Relaxed structures: Zr10CrSb4As

One point defect at a time was put into Zr10CrSb4As: Zr vacancy (6-fold site); As-on-Sb antisite; Sb interstitial. The perfect cell has 32 atoms. Its lattice was held, and the atoms relaxed.

Zr10CrSb4As (C2), relaxed in r2SCAN:
{"group": "C2", "cell": {"a": 12.392, "b": 11.101, "c": 5.506, "beta": 116.38}, "sites": [["As", "2b", 0, 0, 0.5], ["Cr", "2a", 0, 0.0003, 0], ["Sb", "4c", 0.1633, 0.6633, 0.9134], ["Sb", "4c", 0.1634, 0.3366, 0.4134], ["Zr", "2a", 0, 0.4999, 0], ["Zr", "2b", 0, 0.5, 0.5], ["Zr", "4c", 0.0747, 0.2073, 0.8296], ["Zr", "4c", 0.0748, 0.7927, 0.32], ["Zr", "4c", 0.2072, 0.9252, 0.9622], ["Zr", "4c", 0.2073, 0.0748, 0.4526]]}

Zr10CrSb4As (C2), relaxed in PBEsol:
{"group": "C2", "cell": {"a": 12.261, "b": 10.999, "c": 5.419, "beta": 116.23}, "sites": [["As", "2b", 0, 0, 0.5], ["Cr", "2a", 0, 0.9997, 0], ["Sb", "4c", 0.1641, 0.3359, 0.4141], ["Sb", "4c", 0.1641, 0.6641, 0.9141], ["Zr", "2a", 0, 0.5001, 0], ["Zr", "2b", 0, 0.4999, 0.5], ["Zr", "4c", 0.0744, 0.7922, 0.3199], ["Zr", "4c", 0.0745, 0.2079, 0.8289], ["Zr", "4c", 0.2078, 0.0745, 0.4531], ["Zr", "4c", 0.2078, 0.9255, 0.9622]]}

A neutral Zr vacancy (6-fold site) in Zr10CrSb4As (C2), 32-atom cell, relaxed in r2SCAN:
{"group": "C2", "cell": {"a": 12.392, "b": 11.101, "c": 11.013, "beta": 116.38}, "sites": [["As", "2a", 0, 0.0025, 0], ["As", "2b", 0, 0.9981, 0.5], ["Cr", "4c", 0.0018, 0.0004, 0.7516], ["Sb", "4c", 0.1571, 0.3406, 0.4682], ["Sb", "4c", 0.1586, 0.6593, 0.2091], ["Sb", "4c", 0.1593, 0.6607, 0.692], ["Sb", "4c", 0.1607, 0.3395, 0.9491], ["Zr", "2a", 0, 0.4985, 0], ["Zr", "4c", 0.0006, 0.5, 0.7334], ["Zr", "4c", 0.0758, 0.7932, 0.9104], ["Zr", "4c", 0.0766, 0.2081, 0.1652], ["Zr", "4c", 0.0775, 0.2017, 0.6676], ["Zr", "4c", 0.0787, 0.7974, 0.4112], ["Zr", "4c", 0.2025, 0.9236, 0.2267], ["Zr", "4c", 0.2035, 0.076, 0.4755], ["Zr", "4c", 0.2084, 0.0766, 0.9792], ["Zr", "4c", 0.2085, 0.9235, 0.7311]]}

A neutral Zr vacancy (6-fold site) in Zr10CrSb4As (C2), 32-atom cell, relaxed in PBEsol:
{"group": "C2", "cell": {"a": 12.261, "b": 10.999, "c": 10.838, "beta": 116.23}, "sites": [["As", "2a", 0, 0.9984, 0], ["As", "2b", 0, 0.002, 0.5], ["Cr", "4c", 0.0014, 0.0004, 0.2511], ["Sb", "4c", 0.1566, 0.3412, 0.9675], ["Sb", "4c", 0.1581, 0.6605, 0.1917], ["Sb", "4c", 0.1605, 0.6609, 0.7089], ["Sb", "4c", 0.1619, 0.3374, 0.4517], ["Zr", "2b", 0, 0.4989, 0.5], ["Zr", "4c", 0.0007, 0.4997, 0.2385], ["Zr", "4c", 0.0753, 0.7928, 0.4098], ["Zr", "4c", 0.0769, 0.2024, 0.1678], ["Zr", "4c", 0.0773, 0.2082, 0.6658], ["Zr", "4c", 0.0791, 0.797, 0.911], ["Zr", "4c", 0.2043, 0.9244, 0.7273], ["Zr", "4c", 0.2047, 0.0766, 0.9763], ["Zr", "4c", 0.2089, 0.9232, 0.2308], ["Zr", "4c", 0.2091, 0.0757, 0.4796]]}

A neutral As-on-Sb antisite in Zr10CrSb4As (C2), 32-atom cell, relaxed in r2SCAN:
32
Lattice="-5.5505 -5.5505 2.7532 -5.5505 5.5505 -2.7532 0 0 -11.0127" pbc="T T T"
Zr -4.644 3.265 -12.413
Zr -2.29 -0.825 -9.666
Zr -8.768 0.774 -9.66
As -7.358 -1.811 -9.636
Sb -3.772 1.783 -9.638
Zr -6.384 3.255 -9.621
Cr -5.543 -5.543 -8.262
Zr -5.615 -0.079 -8.29
As -11.094 0.002 -8.265
Zr -6.404 -3.247 -6.925
Sb -3.741 -1.838 -6.885
Zr -8.794 -0.848 -6.858
Zr -2.3 0.826 -6.858
Sb -7.356 1.807 -6.886
Zr -4.72 3.257 -6.913
Zr -5.541 -0.005 -5.522
Zr -2.294 -0.829 -4.154
Zr -8.794 0.845 -4.154
Zr -4.717 -3.248 -4.104
Sb -7.359 -1.806 -4.13
Sb -3.736 1.81 -4.128
Zr -6.371 3.263 -4.093
Cr -5.546 -5.539 -2.751
Zr -5.559 0.01 -2.737
Zr -6.381 -3.23 -1.396
Sb -3.723 -1.78 -1.379
Zr -2.281 0.909 -1.35
Sb -7.361 1.829 -1.368
Zr -8.786 -0.836 -1.339
As -5.543 -5.537 0.005
Zr -5.627 -0.07 0.031
Zr -4.765 -3.216 1.402

A neutral As-on-Sb antisite in Zr10CrSb4As (C2), 32-atom cell, relaxed in PBEsol:
32
Lattice="-5.4994 -5.4994 2.7095 -5.4994 5.4994 -2.7095 0 0 -10.8381" pbc="T T T"
Zr -4.6 3.227 -12.214
As -7.297 -1.801 -9.483
Zr -2.276 -0.814 -9.512
Zr -8.68 0.761 -9.503
Sb -3.733 1.772 -9.483
Zr -6.323 3.219 -9.469
Zr -5.566 -0.077 -8.154
As -10.992 0 -8.134
Zr -6.345 -3.212 -6.816
Sb -3.7 -1.83 -6.775
Zr -8.705 -0.84 -6.754
Zr -2.285 0.815 -6.751
Sb -7.298 1.798 -6.774
Zr -4.68 3.221 -6.803
Zr -5.488 -0.004 -5.43
Sb -7.3 -1.798 -4.064
Zr -2.279 -0.817 -4.087
Zr -8.708 0.834 -4.086
Sb -3.691 1.804 -4.065
Zr -4.678 -3.213 -4.041
Zr -6.308 3.227 -4.029
Cr -5.495 -5.489 -2.707
Zr -5.508 0.012 -2.699
Zr -6.318 -3.191 -1.37
Sb -3.679 -1.77 -1.36
Zr -8.699 -0.824 -1.318
Zr -2.268 0.902 -1.33
Sb -7.301 1.821 -1.346
As -5.493 -5.486 0.005
Zr -5.573 -0.071 0.027
Zr -4.726 -3.179 1.377
Cr -5.493 -5.493 2.707

A neutral Sb interstitial in Zr10CrSb4As (C2), 32-atom cell, relaxed in r2SCAN:
33
Lattice="-5.5505 -5.5505 2.7532 -5.5505 5.5505 -2.7532 0 0 -11.0127" pbc="T T T"
Zr -4.768 3.285 -12.336
Cr -0.086 0.015 -10.978
Zr -5.528 0.057 -10.989
Sb -7.331 -1.795 -9.666
Zr -2.498 -0.821 -9.679
Sb -3.75 1.948 -9.64
Zr -6.519 3.151 -9.612
Zr -8.863 0.779 -9.454
As -0.287 0.061 -8.504
Zr -5.502 0.095 -8.253
Zr -6.312 -3.258 -7.002
Cr -10.004 -0.971 -6.98
Zr -2.541 0.908 -6.951
Zr -4.721 3.277 -6.885
Sb -3.79 -1.809 -6.849
Zr -7.969 -0.947 -6.787
Sb -7.338 1.926 -6.823
Zr -5.534 0.043 -5.424
Sb -0.314 0.133 -5.332
Zr -4.76 -3.262 -4.126
Zr -8.818 0.801 -4.143
Sb -3.778 1.9 -4.086
Zr -6.429 3.233 -4.061
Zr -2.569 -0.827 -4.002
Sb -7.362 -1.798 -3.919
Zr -5.534 0.047 -2.672
As -0.07 0 -2.469
Sb -3.769 -1.837 -1.323
Zr -8.809 -0.759 -1.284
Zr -2.41 0.862 -1.315
Sb -7.381 1.861 -1.332
Zr -6.461 -3.062 -1.233
Zr -4.71 -3.237 1.385

A neutral Sb interstitial in Zr10CrSb4As (C2), 32-atom cell, relaxed in PBEsol:
33
Lattice="-5.4994 -5.4994 2.7095 -5.4994 5.4994 -2.7095 0 0 -10.8381" pbc="T T T"
Zr -4.732 3.25 -12.15
Cr -0.081 0.008 -10.807
Zr -5.49 0.056 -10.821
Sb -7.28 -1.782 -9.515
Zr -2.479 -0.81 -9.522
Sb -3.709 1.932 -9.491
Zr -6.457 3.119 -9.46
Zr -8.775 0.774 -9.307
As -0.283 0.065 -8.361
Zr -5.454 0.095 -8.131
Zr -6.257 -3.225 -6.895
Cr -9.896 -0.969 -6.863
Zr -2.522 0.902 -6.838
Zr -4.676 3.245 -6.766
Sb -3.752 -1.793 -6.743
Zr -7.86 -0.941 -6.672
Sb -7.272 1.909 -6.71
Zr -5.475 0.042 -5.327
Sb -0.314 0.132 -5.25
Zr -4.715 -3.226 -4.063
Zr -8.734 0.788 -4.077
Sb -3.736 1.89 -4.02
Zr -6.375 3.201 -3.996
Zr -2.55 -0.823 -3.943
Sb -7.294 -1.79 -3.846
Zr -5.488 0.053 -2.621
As -0.07 0.001 -2.441
Sb -3.731 -1.828 -1.305
Zr -8.73 -0.75 -1.261
Zr -2.39 0.855 -1.299
Sb -7.33 1.853 -1.315
Zr -6.401 -3.033 -1.212
Zr -4.675 -3.199 1.362
